Relaxed structures from a DFT study of WF6 adsorbed on bare Ge(100), with buckled dimers (p(2×2))

They can include metastable forms and reference structures, such as a clean host or a free molecule. Learned potentials proposed many of the starting structures, and made any amorphous part.

A slab (F6Ge56H16W), relaxed in r2SCAN+rVV10 with the first 32 atoms held:
79
Lattice="11.3135 0 0 0 11.3135 0 0 0 31" pbc="T T F"
H 3.683 0.842 5.007
H 9.322 0.855 5
H 4.815 1.974 5.007
H 10.459 1.992 5
H 0.855 3.665 5
H 6.498 3.683 5.007
H 1.992 4.802 5
H 7.63 4.815 5.007
H 3.665 6.511 5
H 9.34 6.498 5.007
H 4.802 7.649 5
H 10.472 7.63 5.007
H 0.842 9.34 5.007
H 6.511 9.322 5
H 1.974 10.472 5.007
H 7.649 10.459 5
Ge 2.828 0 5.938
Ge 8.485 0 5.938
Ge 0 2.828 5.938
Ge 5.657 2.828 5.938
Ge 2.828 5.657 5.938
Ge 8.485 5.657 5.938
Ge 0 8.485 5.938
Ge 5.657 8.485 5.938
Ge 1.414 1.414 7.353
Ge 7.071 1.414 7.353
Ge 4.243 4.243 7.353
Ge 9.899 4.243 7.353
Ge 1.414 7.071 7.353
Ge 7.071 7.071 7.353
Ge 4.243 9.899 7.353
Ge 9.899 9.899 7.353
Ge 11.289 0.024 8.753
Ge 8.526 2.787 8.765
Ge 2.786 2.866 8.758
Ge 0.014 5.647 8.763
Ge 5.654 5.659 8.767
Ge 2.875 8.437 8.758
Ge 8.449 8.528 8.756
Ge 5.666 11.301 8.762
Ge 1.423 9.889 10.048
Ge 4.233 1.444 10.084
Ge 7.097 4.215 10.102
Ge 9.868 7.079 10.084
Ge 9.914 1.401 10.275
Ge 1.383 4.244 10.26
Ge 4.261 7.042 10.262
Ge 7.071 9.927 10.254
Ge 2.801 0.003 11.432
Ge 11.301 8.521 11.435
Ge 5.639 2.834 11.49
Ge 8.479 5.672 11.488
Ge 8.47 0.028 11.745
Ge 11.287 2.84 11.75
Ge 2.841 5.608 11.702
Ge 5.707 8.461 11.681
Ge 1.353 7.13 12.945
Ge 4.201 9.942 12.93
Ge 7.214 7.063 13.046
Ge 1.574 1.452 13.065
Ge 7.116 1.618 13.105
Ge 4.238 4.08 13.058
Ge 9.696 4.201 13.108
Ge 9.836 9.732 13.07
Ge 4.97 0.751 13.844
Ge 10.541 6.354 13.859
Ge 0.602 10.693 13.923
Ge 6.213 5.096 14.134
F 4.178 7.047 14.082
Ge 2.413 8.935 14.263
Ge 3.261 2.406 14.68
Ge 8.865 8.053 14.682
Ge 8.009 3.303 14.795
F 2.906 5.606 15.659
F 5.456 5.917 15.758
W 3.755 7.231 15.945
F 5.042 8.579 15.856
F 2.205 7.682 16.868
F 4.376 7.093 17.683

A slab (F6Ge56H16W), relaxed in r2SCAN+rVV10 with the first 32 atoms held:
79
Lattice="11.3135 0 0 0 11.3135 0 0 0 31" pbc="T T F"
H 3.683 0.842 5.007
H 9.322 0.855 5
H 4.815 1.974 5.007
H 10.459 1.992 5
H 0.855 3.665 5
H 6.498 3.683 5.007
H 1.992 4.802 5
H 7.63 4.815 5.007
H 3.665 6.511 5
H 9.34 6.498 5.007
H 4.802 7.649 5
H 10.472 7.63 5.007
H 0.842 9.34 5.007
H 6.511 9.322 5
H 1.974 10.472 5.007
H 7.649 10.459 5
Ge 2.828 0 5.938
Ge 8.485 0 5.938
Ge 0 2.828 5.938
Ge 5.657 2.828 5.938
Ge 2.828 5.657 5.938
Ge 8.485 5.657 5.938
Ge 0 8.485 5.938
Ge 5.657 8.485 5.938
Ge 1.414 1.414 7.353
Ge 7.071 1.414 7.353
Ge 4.243 4.243 7.353
Ge 9.899 4.243 7.353
Ge 1.414 7.071 7.353
Ge 7.071 7.071 7.353
Ge 4.243 9.899 7.353
Ge 9.899 9.899 7.353
Ge 11.299 0.01 8.763
Ge 8.527 2.792 8.758
Ge 2.786 2.871 8.765
Ge 0.022 5.635 8.754
Ge 5.646 5.671 8.763
Ge 2.865 8.444 8.758
Ge 8.438 8.532 8.758
Ge 5.659 11.311 8.766
Ge 4.215 1.441 10.1
Ge 7.081 4.216 10.084
Ge 9.889 7.081 10.052
Ge 1.44 9.889 10.084
Ge 9.928 1.415 10.258
Ge 1.399 4.258 10.275
Ge 4.242 7.043 10.258
Ge 7.047 9.923 10.261
Ge 8.514 5.651 11.439
Ge 0.006 8.456 11.439
Ge 5.672 2.825 11.485
Ge 2.831 11.298 11.485
Ge 8.469 0.045 11.693
Ge 0.023 2.82 11.749
Ge 2.837 5.634 11.749
Ge 5.613 8.501 11.694
Ge 7.135 7.031 12.948
Ge 9.94 9.836 12.947
Ge 7.073 1.569 13.046
Ge 4.088 9.898 13.046
Ge 1.613 1.456 13.102
Ge 4.202 4.044 13.102
Ge 9.738 4.202 13.074
Ge 1.456 7.233 13.074
Ge 6.35 4.904 13.854
Ge 10.68 6.291 13.933
Ge 0.753 10.621 13.854
Ge 5.085 0.572 14.106
F 7.092 9.878 14.173
Ge 8.897 8.075 14.32
Ge 8.05 3.232 14.681
Ge 2.425 8.921 14.681
Ge 3.299 2.358 14.787
F 5.873 11.098 15.767
F 5.991 8.378 15.923
F 8.595 10.973 15.923
W 7.354 9.614 16.057
F 8.413 8.538 17.16
F 6.839 10.141 17.762

A slab (F6Ge56H16W), relaxed in r2SCAN+rVV10 with the first 32 atoms held:
79
Lattice="11.3135 0 0 0 11.3135 0 0 0 31" pbc="T T F"
H 3.683 0.842 5.007
H 9.322 0.855 5
H 4.815 1.974 5.007
H 10.459 1.992 5
H 0.855 3.665 5
H 6.498 3.683 5.007
H 1.992 4.802 5
H 7.63 4.815 5.007
H 3.665 6.511 5
H 9.34 6.498 5.007
H 4.802 7.649 5
H 10.472 7.63 5.007
H 0.842 9.34 5.007
H 6.511 9.322 5
H 1.974 10.472 5.007
H 7.649 10.459 5
Ge 2.828 0 5.938
Ge 8.485 0 5.938
Ge 0 2.828 5.938
Ge 5.657 2.828 5.938
Ge 2.828 5.657 5.938
Ge 8.485 5.657 5.938
Ge 0 8.485 5.938
Ge 5.657 8.485 5.938
Ge 1.414 1.414 7.353
Ge 7.071 1.414 7.353
Ge 4.243 4.243 7.353
Ge 9.899 4.243 7.353
Ge 1.414 7.071 7.353
Ge 7.071 7.071 7.353
Ge 4.243 9.899 7.353
Ge 9.899 9.899 7.353
Ge 11.305 0.005 8.761
Ge 8.53 2.78 8.759
Ge 2.782 2.875 8.76
Ge 0.006 5.65 8.762
Ge 5.65 5.667 8.76
Ge 2.876 8.439 8.759
Ge 8.439 8.532 8.762
Ge 5.664 11.306 8.763
Ge 4.217 1.438 10.083
Ge 7.096 4.22 10.076
Ge 9.875 7.096 10.084
Ge 1.439 9.873 10.079
Ge 9.919 1.386 10.261
Ge 1.393 4.268 10.262
Ge 4.273 7.056 10.263
Ge 7.051 9.925 10.266
Ge 5.658 2.834 11.462
Ge 8.484 5.654 11.469
Ge 0.003 8.485 11.472
Ge 2.829 11.305 11.467
Ge 8.484 0 11.732
Ge 0.002 2.818 11.711
Ge 2.839 5.661 11.713
Ge 5.662 8.493 11.732
Ge 9.759 4.205 13.047
Ge 1.567 1.445 13.051
Ge 7.105 1.586 13.051
Ge 4.205 4.091 13.053
Ge 7.224 7.098 13.064
Ge 1.477 7.235 13.056
Ge 9.872 9.745 13.067
Ge 4.099 9.89 13.06
Ge 6.347 4.96 13.837
Ge 10.657 6.337 13.814
Ge 0.7 10.619 13.842
Ge 4.965 0.719 13.891
Ge 8.966 8.004 14.649
Ge 3.243 2.412 14.677
Ge 8.049 3.276 14.665
Ge 2.405 8.94 14.679
F 8.061 11.093 15.595
F 5.579 0.278 16.159
F 6.487 9.187 16.404
W 7.021 10.807 17.107
F 7.477 1.167 17.721
F 8.436 10.011 17.964
F 5.925 10.554 18.567
